Relaxed structures from a DFT study of interstitial He at the I2 stacking fault on (0001) in ZnO (P63mc)

They can include metastable forms and reference structures, such as a clean host or a free molecule. Learned potentials proposed many of the starting structures, and made any amorphous part.

A guest at one site (HeO120Zn120), relaxed in r2SCAN:
241
Lattice="9.7068 -5.6042 0 0 11.2085 0 -1.6178 -0.934 26.0828" pbc="T T T"
He 4.853 0.936 0.872
O 4.853 -2.799 1.964
O 8.098 -2.807 1.966
O -0.011 -0.003 1.966
O 3.199 -0.019 1.973
O 6.506 -0.019 1.973
O 1.618 2.804 1.965
O 4.852 2.846 1.973
O 8.088 2.803 1.964
O 0.01 5.601 1.966
O 3.234 5.618 1.965
O 6.472 5.618 1.966
O 1.608 8.402 1.966
Zn 6.473 -3.725 2.599
Zn 1.598 -0.943 2.61
Zn 4.853 -0.932 2.594
Zn 8.107 -0.943 2.61
Zn 0.006 1.863 2.599
Zn 3.235 1.87 2.593
Zn 6.47 1.87 2.593
Zn 1.627 4.67 2.599
Zn 4.853 4.694 2.61
Zn 8.079 4.67 2.598
Zn -0.007 7.467 2.599
Zn 3.232 7.484 2.599
O 6.472 -3.731 4.575
O 1.611 -0.936 4.585
O 4.853 -0.93 4.57
O 8.096 -0.936 4.586
O 0.002 1.867 4.575
O 3.237 1.869 4.569
O 6.469 1.869 4.569
O 1.621 4.671 4.575
O 4.853 4.68 4.585
O 8.085 4.671 4.575
O -0.003 7.472 4.575
O 3.234 7.478 4.575
Zn 4.853 -2.797 5.204
Zn 8.092 -2.804 5.209
Zn -0.005 0.001 5.209
Zn 3.233 0.001 5.199
Zn 6.473 0.001 5.199
Zn 1.62 2.803 5.204
Zn 4.853 2.807 5.199
Zn 8.086 2.803 5.203
Zn 0.005 5.605 5.209
Zn 3.234 5.611 5.209
Zn 6.472 5.611 5.209
Zn 1.614 8.405 5.209
O 4.853 -2.8 7.18
O 8.09 -2.802 7.185
O -0.002 0.001 7.184
O 3.235 0.002 7.177
O 6.471 0.001 7.177
O 1.618 2.803 7.18
O 4.853 2.804 7.177
O 8.088 2.803 7.18
O 0.002 5.606 7.185
O 3.235 5.607 7.185
O 6.472 5.607 7.185
O 1.617 8.407 7.185
Zn 6.471 -3.733 7.813
Zn 1.618 -0.932 7.809
Zn 4.853 -0.931 7.808
Zn 8.088 -0.932 7.809
Zn 0.001 1.87 7.813
Zn 3.237 1.869 7.808
Zn 6.47 1.869 7.808
Zn 1.619 4.67 7.813
Zn 4.853 4.671 7.809
Zn 8.088 4.67 7.813
Zn -0.002 7.474 7.813
Zn 3.236 7.475 7.813
O 6.472 -3.735 9.789
O 1.619 -0.933 9.786
O 4.854 -0.932 9.785
O 8.089 -0.933 9.786
O 0.001 1.869 9.789
O 3.237 1.869 9.785
O 6.471 1.869 9.785
O 1.619 4.671 9.789
O 4.854 4.671 9.786
O 8.089 4.671 9.789
O 0 7.473 9.789
O 3.236 7.474 9.789
Zn 4.854 -2.8 10.418
Zn 8.09 -2.801 10.418
Zn 0.001 0.001 10.418
Zn 3.236 0.001 10.416
Zn 6.472 0.001 10.417
Zn 1.619 2.803 10.419
Zn 4.854 2.803 10.417
Zn 8.088 2.803 10.419
Zn 0 5.605 10.418
Zn 3.237 5.605 10.418
Zn 6.471 5.605 10.418
Zn 1.618 8.408 10.418
O 4.854 -2.801 12.4
O 8.09 -2.801 12.4
O 0.001 0 12.399
O 3.236 0.001 12.398
O 6.472 0.001 12.398
O 1.619 2.802 12.4
O 4.854 2.803 12.398
O 8.089 2.802 12.4
O 0.001 5.605 12.4
O 3.236 5.605 12.4
O 6.472 5.605 12.399
O 1.618 8.407 12.399
Zn 8.09 -4.67 13.03
Zn 3.236 -1.867 13.031
Zn 6.472 -1.867 13.031
Zn 1.619 0.934 13.031
Zn 4.854 0.934 13.03
Zn 8.09 0.934 13.031
Zn 0.001 3.736 13.031
Zn 3.237 3.737 13.031
Zn 6.471 3.737 13.031
Zn 1.618 6.539 13.031
Zn 4.854 6.539 13.031
Zn 0 9.341 13.031
O 8.09 -4.67 15.012
O 3.236 -1.867 15.012
O 6.472 -1.867 15.012
O 1.619 0.934 15.012
O 4.854 0.934 15.012
O 8.09 0.934 15.012
O 0.001 3.736 15.013
O 3.236 3.736 15.012
O 6.472 3.736 15.012
O 1.619 6.539 15.013
O 4.854 6.539 15.013
O 0.001 9.341 15.012
Zn 6.472 -3.735 15.642
Zn 1.619 -0.934 15.643
Zn 4.854 -0.934 15.643
Zn 8.09 -0.934 15.642
Zn 0.002 1.868 15.641
Zn 3.236 1.868 15.643
Zn 6.471 1.868 15.641
Zn 1.619 4.67 15.642
Zn 4.854 4.671 15.642
Zn 8.09 4.67 15.642
Zn 0.001 7.473 15.642
Zn 3.236 7.474 15.642
O 6.472 -3.735 17.618
O 1.619 -0.934 17.62
O 4.854 -0.933 17.62
O 8.089 -0.934 17.619
O 0.002 1.867 17.618
O 3.236 1.868 17.62
O 6.47 1.868 17.618
O 1.619 4.671 17.619
O 4.853 4.671 17.619
O 8.09 4.67 17.618
O 0 7.473 17.619
O 3.236 7.475 17.618
Zn 8.091 -4.67 18.246
Zn 6.471 -1.867 18.249
Zn 8.089 0.934 18.246
Zn 0.001 3.735 18.246
Zn 3.236 3.736 18.249
Zn 6.472 3.736 18.246
Zn 1.619 6.539 18.246
Zn 4.854 6.539 18.245
Zn 0.001 9.341 18.249
Zn 3.236 -1.867 18.251
Zn 1.619 0.934 18.251
Zn 4.853 0.934 18.251
O 8.092 -4.669 20.222
O 3.236 -1.866 20.228
O 6.471 -1.867 20.226
O 1.62 0.934 20.227
O 4.853 0.934 20.227
O 8.088 0.935 20.222
O 0.002 3.735 20.222
O 3.236 3.736 20.226
O 6.471 3.735 20.222
O 1.62 6.541 20.222
O 4.853 6.54 20.221
O 0.002 9.342 20.226
Zn 6.473 -3.737 20.849
Zn 8.092 -0.933 20.849
Zn 1.617 4.673 20.849
Zn 4.856 4.673 20.849
Zn 8.088 4.671 20.849
Zn 0 7.471 20.849
Zn 1.619 -0.933 20.86
Zn 4.854 -0.933 20.859
Zn 0.002 1.868 20.856
Zn 3.236 1.868 20.86
Zn 6.471 1.868 20.856
Zn 3.236 7.474 20.855
O 6.475 -3.74 22.825
O 1.615 -0.934 22.837
O 4.857 -0.934 22.837
O 8.096 -0.933 22.825
O 0.002 1.868 22.831
O 3.236 1.872 22.838
O 6.47 1.868 22.831
O 1.615 4.677 22.825
O 4.857 4.677 22.825
O 8.083 4.671 22.825
O -0.003 7.468 22.825
O 3.236 7.475 22.831
Zn 6.481 -1.872 23.442
Zn 3.236 3.749 23.442
Zn -0.009 9.336 23.443
Zn 8.092 -4.672 23.461
Zn 3.236 -1.866 23.471
Zn 1.618 0.935 23.472
Zn 4.853 0.935 23.472
Zn 8.087 0.933 23.46
Zn 0.004 3.736 23.46
Zn 6.468 3.736 23.461
Zn 1.617 6.543 23.46
Zn 4.855 6.543 23.46
O 8.097 -4.678 25.437
O 3.236 -1.86 25.445
O 6.509 -1.888 25.421
O 1.622 0.933 25.446
O 4.849 0.933 25.445
O 8.08 0.926 25.437
O 0.012 3.735 25.437
O 6.459 3.735 25.437
O 3.235 3.782 25.421
O 1.614 6.552 25.437
O 4.857 6.552 25.437
O -0.038 9.32 25.421
Zn 1.555 -0.969 26.044
Zn 4.916 -0.969 26.045
Zn 3.236 1.943 26.044
Zn 3.236 -3.726 26.069
Zn 6.484 -3.748 26.075
Zn 0.007 1.866 26.069
Zn 6.464 1.866 26.069
Zn -1.6 4.667 26.075
Zn 1.613 4.69 26.075
Zn 4.858 4.69 26.075
Zn 8.071 4.667 26.075
Zn -0.013 7.46 26.075

A guest at one site (HeO120Zn120), relaxed in r2SCAN:
241
Lattice="9.7068 -5.6042 0 0 11.2085 0 -1.6178 -0.934 26.0828" pbc="T T T"
Zn 8.069 -2.791 0.003
Zn 4.872 2.813 0.003
Zn 1.617 8.384 0.004
O 4.849 -2.801 1.968
O 8.081 -2.798 1.979
O 0 0.001 1.964
O 3.233 0.001 1.963
O 6.468 0.003 1.968
O 1.617 2.8 1.963
O 4.859 2.806 1.979
O 8.092 2.803 1.968
O -0.002 5.601 1.968
O 3.236 5.601 1.968
O 6.473 5.607 1.968
O 1.617 8.398 1.979
Zn 6.465 -3.735 2.602
Zn 1.617 -0.937 2.593
Zn 4.85 -0.932 2.597
Zn 8.084 -0.93 2.602
Zn -0.004 1.87 2.593
Zn 3.237 1.87 2.592
Zn 6.475 1.869 2.602
Zn 1.617 4.668 2.597
Zn 4.856 4.674 2.602
Zn 8.09 4.672 2.597
Zn -0.003 7.468 2.602
Zn 3.236 7.468 2.602
O 6.469 -3.736 4.578
O 1.617 -0.934 4.571
O 4.852 -0.933 4.573
O 8.087 -0.932 4.578
O -0.001 1.869 4.571
O 3.235 1.869 4.57
O 6.472 1.869 4.578
O 1.617 4.67 4.573
O 4.853 4.672 4.578
O 8.089 4.671 4.574
O -0.002 7.471 4.578
O 3.236 7.472 4.578
Zn 4.852 -2.8 5.206
Zn 8.089 -2.802 5.202
Zn 0.001 0.001 5.201
Zn 3.234 0.001 5.201
Zn 6.469 0.001 5.206
Zn 1.617 2.801 5.202
Zn 4.852 2.802 5.202
Zn 8.089 2.804 5.206
Zn 0 5.603 5.206
Zn 3.234 5.603 5.206
Zn 6.472 5.605 5.206
Zn 1.617 8.407 5.202
O 4.853 -2.801 7.182
O 8.089 -2.802 7.179
O 0 0.001 7.178
O 3.235 0.001 7.178
O 6.47 0 7.182
O 1.617 2.802 7.178
O 4.853 2.802 7.179
O 8.089 2.803 7.182
O 0 5.604 7.182
O 3.235 5.604 7.182
O 6.471 5.605 7.182
O 1.617 8.407 7.179
Zn 6.471 -3.735 7.809
Zn 1.617 -0.933 7.809
Zn 4.852 -0.933 7.81
Zn 8.088 -0.934 7.809
Zn 0 1.868 7.809
Zn 3.235 1.868 7.808
Zn 6.47 1.869 7.809
Zn 1.617 4.669 7.81
Zn 4.853 4.67 7.809
Zn 8.09 4.671 7.81
Zn 0 7.473 7.809
Zn 3.235 7.473 7.81
O 6.471 -3.736 9.786
O 1.618 -0.933 9.785
O 4.853 -0.933 9.786
O 8.089 -0.934 9.786
O 0 1.868 9.785
O 3.236 1.868 9.785
O 6.471 1.869 9.786
O 1.618 4.67 9.786
O 4.854 4.671 9.786
O 8.09 4.671 9.786
O 0 7.472 9.786
O 3.236 7.473 9.786
Zn 4.853 -2.802 10.416
Zn 8.089 -2.802 10.416
Zn 0.001 0.001 10.417
Zn 3.235 0.001 10.416
Zn 6.471 0 10.416
Zn 1.618 2.802 10.416
Zn 4.854 2.802 10.416
Zn 8.09 2.803 10.416
Zn 0 5.604 10.416
Zn 3.236 5.605 10.416
Zn 6.472 5.605 10.416
Zn 1.618 8.407 10.416
O 4.853 -2.802 12.397
O 8.089 -2.803 12.397
O 0.001 0 12.398
O 3.236 0.001 12.398
O 6.472 0 12.398
O 1.619 2.802 12.398
O 4.854 2.802 12.397
O 8.09 2.802 12.398
O 0 5.604 12.397
O 3.236 5.604 12.398
O 6.472 5.605 12.398
O 1.618 8.406 12.398
Zn 8.09 -4.67 13.03
Zn 3.235 -1.868 13.028
Zn 6.472 -1.868 13.029
Zn 1.618 0.934 13.031
Zn 4.854 0.934 13.029
Zn 8.09 0.934 13.029
Zn 0 3.735 13.029
Zn 3.236 3.736 13.029
Zn 6.472 3.737 13.028
Zn 1.618 6.538 13.029
Zn 4.854 6.539 13.029
Zn 0 9.341 13.03
O 8.09 -4.671 15.012
O 3.235 -1.867 15.01
O 6.471 -1.869 15.011
O 1.618 0.934 15.012
O 4.854 0.934 15.011
O 8.09 0.934 15.011
O 0.001 3.734 15.01
O 3.237 3.735 15.011
O 6.473 3.737 15.01
O 1.618 6.538 15.011
O 4.854 6.539 15.011
O 0.001 9.34 15.012
Zn 6.472 -3.737 15.642
Zn 1.618 -0.934 15.643
Zn 4.853 -0.934 15.639
Zn 8.09 -0.935 15.638
Zn 0.001 1.867 15.643
Zn 3.236 1.868 15.642
Zn 6.472 1.869 15.638
Zn 1.618 4.669 15.639
Zn 4.855 4.67 15.638
Zn 8.09 4.67 15.643
Zn 0.001 7.473 15.642
Zn 3.236 7.473 15.639
O 6.473 -3.737 17.619
O 1.617 -0.934 17.62
O 4.852 -0.934 17.615
O 8.091 -0.936 17.615
O 0 1.866 17.62
O 3.235 1.867 17.619
O 6.472 1.869 17.614
O 1.617 4.668 17.615
O 4.856 4.67 17.615
O 8.091 4.671 17.62
O 0 7.473 17.619
O 3.235 7.474 17.615
Zn 3.235 -1.868 18.249
Zn 6.471 -1.866 18.242
Zn 4.856 0.934 18.242
Zn 8.088 0.932 18.242
Zn 0.001 3.735 18.248
Zn 3.237 3.738 18.242
Zn 6.473 3.736 18.248
Zn 1.62 6.536 18.242
Zn 4.852 6.538 18.242
Zn 8.09 -4.671 18.252
Zn 1.618 0.933 18.252
Zn 0.001 9.341 18.252
O 8.087 -4.669 20.23
O 3.234 -1.867 20.224
O 6.468 -1.863 20.218
O 1.621 0.935 20.23
O 4.86 0.934 20.218
O 8.086 0.928 20.218
O 0.001 3.734 20.224
O 3.24 3.742 20.218
O 6.474 3.737 20.224
O 1.621 6.532 20.218
O 4.848 6.538 20.218
O 0.001 9.337 20.23
Zn 6.462 -3.731 20.835
Zn 3.246 1.874 20.836
Zn 0.001 7.461 20.836
Zn 1.618 -0.934 20.865
Zn 4.851 -0.931 20.853
Zn 8.089 -0.938 20.853
Zn 0.001 1.867 20.865
Zn 6.476 1.869 20.854
Zn 1.619 4.666 20.854
Zn 4.857 4.673 20.853
Zn 8.09 4.67 20.865
Zn 3.233 7.473 20.853
O 6.433 -3.714 22.814
O 1.613 -0.932 22.838
O 4.845 -0.925 22.83
O 8.085 -0.946 22.83
O 0 1.862 22.839
O 3.273 1.89 22.814
O 6.484 1.871 22.83
O 1.622 4.658 22.83
O 4.862 4.679 22.83
O 8.094 4.673 22.839
O 0 7.428 22.814
O 3.223 7.475 22.83
Zn 8.026 -4.634 23.438
Zn 1.681 0.97 23.438
Zn 0 9.267 23.438
Zn 3.228 -1.864 23.462
Zn 6.458 -1.855 23.468
Zn 4.871 0.938 23.468
Zn 8.084 0.916 23.468
Zn 0 3.728 23.462
Zn 3.249 3.749 23.468
Zn 6.478 3.74 23.462
Zn 1.623 6.52 23.468
Zn 4.835 6.543 23.468
He 0 0 24.348
O 8.052 -4.65 25.449
O 3.234 -1.868 25.44
O 6.461 -1.861 25.441
O 4.863 0.939 25.441
O 8.087 0.922 25.441
O 1.653 0.955 25.449
O -0.001 3.735 25.44
O 3.245 3.743 25.441
O 6.472 3.737 25.441
O 1.618 6.527 25.441
O 4.842 6.543 25.441
O -0.001 9.299 25.449
Zn 1.617 -0.934 26.07
Zn 4.846 -0.927 26.074
Zn 8.086 -0.944 26.074
Zn -0.001 1.868 26.07
Zn 6.48 1.87 26.075
Zn 1.62 4.661 26.075
Zn 4.859 4.677 26.075
Zn 8.088 4.67 26.07
Zn 3.225 7.474 26.075

A guest at one site (HeO120Zn120), relaxed in r2SCAN:
241
Lattice="9.7068 -5.6042 0 0 11.2085 0 -1.6178 -0.934 26.0828" pbc="T T T"
O 4.855 -2.801 1.963
O 8.091 -2.802 1.963
O 0.001 0.001 1.964
O 3.236 0.001 1.964
O 6.472 0 1.962
O 1.619 2.802 1.964
O 4.853 2.802 1.962
O 8.09 2.803 1.963
O 0.002 5.605 1.963
O 3.236 5.605 1.963
O 6.473 5.604 1.963
O 1.619 8.408 1.963
Zn 6.473 -3.736 2.59
Zn 1.619 -0.933 2.594
Zn 4.854 -0.933 2.593
Zn 8.09 -0.934 2.59
Zn 0.002 1.868 2.594
Zn 3.236 1.868 2.594
Zn 6.471 1.869 2.589
Zn 1.619 4.67 2.593
Zn 4.854 4.67 2.59
Zn 8.09 4.671 2.593
Zn 0.001 7.473 2.59
Zn 3.236 7.473 2.589
O 6.473 -3.736 4.565
O 1.619 -0.932 4.57
O 4.854 -0.933 4.57
O 8.091 -0.934 4.565
O 0.002 1.868 4.57
O 3.236 1.868 4.57
O 6.471 1.868 4.565
O 1.619 4.671 4.57
O 4.854 4.67 4.565
O 8.09 4.671 4.57
O 0.001 7.474 4.565
O 3.236 7.474 4.565
Zn 4.855 -2.804 5.194
Zn 8.09 -2.802 5.197
Zn 0.001 0.001 5.201
Zn 3.236 0.001 5.201
Zn 6.475 0.001 5.194
Zn 1.619 2.802 5.201
Zn 4.854 2.803 5.197
Zn 8.089 2.8 5.194
Zn 0 5.606 5.194
Zn 3.238 5.606 5.194
Zn 6.47 5.605 5.194
Zn 1.619 8.407 5.197
O 4.857 -2.807 7.17
O 8.088 -2.801 7.171
O -0.003 -0.002 7.178
O 3.24 -0.002 7.178
O 6.478 0.001 7.17
O 1.619 2.807 7.178
O 4.855 2.803 7.171
O 8.087 2.797 7.17
O -0.003 5.61 7.17
O 3.24 5.61 7.17
O 6.466 5.605 7.17
O 1.619 8.405 7.171
Zn 6.475 -3.737 7.804
Zn 1.619 -0.935 7.81
Zn 4.864 -0.939 7.785
Zn 8.093 -0.935 7.804
Zn -0.001 1.869 7.81
Zn 3.238 1.869 7.81
Zn 6.469 1.867 7.804
Zn 1.619 4.682 7.785
Zn 4.851 4.669 7.804
Zn 8.08 4.665 7.785
Zn 0.001 7.476 7.804
Zn 3.236 7.476 7.804
O 6.479 -3.744 9.781
O 4.895 -0.958 9.765
O 1.618 -0.938 9.778
O 8.1 -0.935 9.781
O -0.003 1.871 9.778
O 3.24 1.871 9.778
O 6.465 1.86 9.781
O 8.048 4.647 9.765
O 1.618 4.718 9.765
O 4.843 4.669 9.781
O -0.003 7.483 9.781
O 3.24 7.483 9.781
Zn 4.865 -2.818 10.42
Zn 8.096 -2.805 10.416
Zn -0.07 -0.04 10.386
Zn 3.307 -0.04 10.386
Zn 6.491 -0.001 10.42
Zn 4.848 2.799 10.416
Zn 8.078 2.787 10.42
Zn 1.618 2.884 10.386
Zn -0.008 5.623 10.42
Zn 3.244 5.623 10.42
Zn 6.452 5.603 10.42
Zn 1.618 8.414 10.416
He 1.618 0.934 11.082
O 4.854 -2.803 12.399
O 8.087 -2.801 12.4
O -0.004 -0.002 12.405
O 3.24 -0.002 12.405
O 6.473 0.001 12.399
O 1.618 2.807 12.405
O 4.856 2.804 12.4
O 8.089 2.801 12.399
O -0.001 5.606 12.399
O 3.237 5.606 12.399
O 6.47 5.605 12.399
O 1.618 8.404 12.4
Zn 8.092 -4.671 13.032
Zn 3.235 -1.865 13.032
Zn 6.471 -1.868 13.033
Zn 4.85 0.933 13.032
Zn 8.089 0.934 13.036
Zn 0.003 3.734 13.032
Zn 3.233 3.734 13.032
Zn 6.471 3.736 13.033
Zn 1.618 6.538 13.033
Zn 4.854 6.539 13.036
Zn 0.001 9.344 13.032
Zn 1.618 0.934 13.133
O 8.088 -4.668 15.017
O 3.235 -1.87 15.017
O 6.469 -1.867 15.015
O 4.855 0.936 15.017
O 8.089 0.934 15.016
O -0.002 3.736 15.018
O 3.238 3.736 15.018
O 6.473 3.737 15.015
O 1.618 6.536 15.015
O 4.854 6.538 15.016
O 0.001 9.339 15.017
O 1.618 0.934 15.076
Zn 6.47 -3.734 15.646
Zn 4.852 -0.933 15.646
Zn 8.087 -0.933 15.646
Zn 6.473 1.87 15.646
Zn 1.618 4.668 15.646
Zn 4.856 4.671 15.646
Zn 8.091 4.671 15.646
Zn 0.001 7.47 15.646
Zn 3.235 7.47 15.646
Zn 1.618 -0.952 15.666
Zn -0.015 1.877 15.666
Zn 3.251 1.877 15.666
O 6.471 -3.736 17.623
O 1.618 -0.938 17.638
O 4.853 -0.934 17.624
O 8.089 -0.934 17.623
O -0.003 1.87 17.638
O 3.239 1.87 17.638
O 6.472 1.868 17.623
O 1.618 4.67 17.624
O 4.854 4.671 17.623
O 8.089 4.67 17.623
O 0 7.472 17.623
O 3.236 7.472 17.623
Zn 8.085 -4.672 18.258
Zn 3.239 -1.871 18.258
Zn 6.472 -1.868 18.253
Zn 1.618 0.934 18.256
Zn 4.858 0.932 18.258
Zn 8.089 0.934 18.253
Zn 0 3.741 18.258
Zn 3.236 3.741 18.258
Zn 6.471 3.736 18.253
Zn 1.618 6.538 18.253
Zn 4.854 6.538 18.253
Zn -0.003 9.338 18.258
O 8.088 -4.671 20.233
O 3.237 -1.869 20.233
O 6.472 -1.868 20.229
O 1.618 0.934 20.233
O 4.855 0.934 20.233
O 8.09 0.934 20.229
O 0 3.738 20.233
O 3.236 3.738 20.233
O 6.472 3.736 20.229
O 1.618 6.539 20.229
O 4.854 6.539 20.229
O -0.001 9.34 20.233
Zn 6.471 -3.735 20.86
Zn 1.618 -0.934 20.859
Zn 4.855 -0.934 20.862
Zn 8.088 -0.933 20.86
Zn 0 1.869 20.859
Zn 3.237 1.869 20.859
Zn 6.473 1.869 20.86
Zn 1.618 4.671 20.862
Zn 4.855 4.671 20.86
Zn 8.089 4.67 20.861
Zn 0.001 7.471 20.86
Zn 3.236 7.471 20.86
O 6.471 -3.736 22.836
O 1.618 -0.934 22.836
O 4.854 -0.934 22.837
O 8.089 -0.934 22.836
O 0 1.868 22.836
O 3.236 1.868 22.836
O 6.472 1.869 22.836
O 1.618 4.671 22.837
O 4.854 4.671 22.836
O 8.089 4.67 22.837
O 0.001 7.472 22.836
O 3.236 7.472 22.836
Zn 8.09 -4.67 23.465
Zn 3.236 -1.868 23.465
Zn 6.472 -1.868 23.466
Zn 1.618 0.934 23.464
Zn 4.854 0.934 23.465
Zn 8.09 0.934 23.466
Zn 0 3.736 23.465
Zn 3.236 3.736 23.465
Zn 6.472 3.736 23.466
Zn 1.618 6.539 23.466
Zn 4.854 6.538 23.466
Zn 0.001 9.341 23.465
O 8.09 -4.67 25.441
O 3.236 -1.868 25.441
O 6.472 -1.868 25.442
O 1.618 0.934 25.44
O 4.854 0.934 25.441
O 8.09 0.934 25.441
O 0.001 3.736 25.441
O 3.236 3.736 25.441
O 6.472 3.737 25.441
O 1.619 6.539 25.442
O 4.854 6.539 25.441
O 0.001 9.341 25.441
Zn 3.237 -3.735 26.07
Zn 6.473 -3.736 26.07
Zn -1.617 -0.934 26.071
Zn 1.618 -0.933 26.071
Zn 4.854 -0.934 26.069
Zn 0.001 1.868 26.071
Zn 3.236 1.868 26.069
Zn 6.472 1.869 26.07
Zn -1.616 4.67 26.07
Zn 1.618 4.67 26.069
Zn 4.854 4.67 26.07
Zn 0.001 7.473 26.07
